Relaxed point defects in Nb2Ge (Pnma)

Each is one defect in a periodic cell, named by the atoms that it adds and removes. Nearby atoms may have rearranged, and its site needn't be the most stable one. Unless it was free, the lattice is the bulk crystal's, which may come from another functional.

Co in place of one Nb atom (CoGe16Nb31, net moment 2.5 μB), relaxed in r2SCAN:
48
Lattice="-6.821 -7.0891 0 6.821 -7.0891 0 6.821 0 8.4969" pbc="T T T"
Nb 2.459 -7.95 0.509
Nb 2.459 -4.45 0.509
Nb 2.473 -11.522 0.569
Nb -4.348 -7.968 0.569
Ge -1.656 -7.978 1.179
Ge 5.138 -7.977 1.196
Ge -1.656 -4.422 1.179
Ge 5.138 -4.423 1.196
Nb 0.346 -6.2 1.438
Nb 0.342 -9.755 1.463
Nb 7.133 -6.2 1.522
Nb 0.342 -2.645 1.463
Nb 3.742 -9.755 2.796
Nb -3.036 -6.2 2.777
Nb 3.767 -6.2 2.813
Nb 3.742 -2.645 2.796
Ge 1.755 -7.967 3.045
Ge 1.755 -4.433 3.045
Ge 1.742 -11.584 3.153
Ge 8.563 -7.905 3.154
Nb -0.921 -7.968 3.711
Nb 5.916 -7.969 3.721
Nb -0.921 -4.432 3.711
Nb 5.916 -4.431 3.721
Nb 7.762 -9.777 4.783
Nb 0.941 -9.712 4.783
Nb 0.945 -6.2 4.786
Co 7.774 -6.199 4.781
Ge 5.073 -13.289 5.425
Ge 5.077 -9.747 5.424
Ge 5.147 -6.2 5.435
Ge 5.077 -2.653 5.424
Nb 3.085 -11.506 5.685
Nb 3.088 -7.954 5.706
Nb 9.906 -7.983 5.685
Nb 3.088 -4.446 5.706
Nb 6.485 -11.525 7.04
Nb 6.485 -0.875 7.04
Nb 6.483 -7.991 7.056
Nb 6.483 -4.41 7.055
Ge 8.478 -6.2 7.191
Ge 8.495 -9.762 7.309
Ge 1.674 -9.727 7.31
Ge 1.671 -6.2 7.328
Nb 4.343 -9.746 7.961
Nb 4.352 -6.2 7.952
Nb 11.148 -6.2 7.954
Nb 4.343 -2.655 7.961
